Relaxed structures from a DFT study of cleavage through a sheet of Mo on Al sites in the (111) plane of Al (Fm-3m); 3.63 Mo per nm² or 1 per 4 primitive cells of the plane, neutral cell, cut between atomic planes 2.30 Å apart

They can include metastable forms, forms that only their symmetry keeps from distorting, and reference structures, such as a clean host or a free molecule. Many lattices were held, and may come from another functional. Learned potentials proposed many of the starting structures, and made any amorphous part.

A slab (27 Al and 1 Mo atoms), relaxed in r2SCAN with the first 4 atoms held:
28
Lattice="5.6401 0 0 2.82 4.8844 0 0 0 26.3" pbc="T T F"
Al 1.408 0.811 13.158
Al 4.228 0.811 13.158
Al 2.818 3.254 13.158
Al 5.638 3.254 13.158
Al 1.408 0.811 6.206
Al 4.228 0.814 6.207
Al 2.82 3.252 6.207
Al 5.636 3.252 6.207
Al 2.818 1.626 8.529
Al 5.637 1.626 8.529
Al 4.228 4.067 8.529
Al 7.048 4.068 8.533
Al 0.003 0 10.835
Al 2.813 0 10.835
Al 1.408 2.434 10.835
Al 4.228 2.439 10.831
Al 2.809 1.62 15.453
Al 5.647 1.62 15.453
Al 4.228 4.078 15.453
Al 7.048 4.068 15.462
Al 4.228 2.439 17.692
Al 0.006 0.002 17.765
Al 2.81 0.002 17.765
Al 1.408 2.43 17.765
Mo 1.408 0.811 19.847
Al 4.228 0.823 20.114
Al 2.828 3.248 20.114
Al 5.628 3.248 20.114

A periodic cell of the crystal with a sheet of the guest (Al27Mo), relaxed in r2SCAN with its height free:
{"group": "R-3m", "cell": {"a": 5.64, "c": 48.068}, "sites": [["Al", "6c", 0, 0, 0.1424], ["Al", "6c", 0, 0, 0.2849], ["Al", "6c", 0, 0, 0.4287], ["Al", "9e", 0, 0.5, 0], ["Al", "18h", 0.0007, 0.5003, 0.8572], ["Al", "18h", 0.0015, 0.5007, 0.5718], ["Al", "18h", 0.0018, 0.5009, 0.7135], ["Mo", "3a", 0, 0, 0]]}
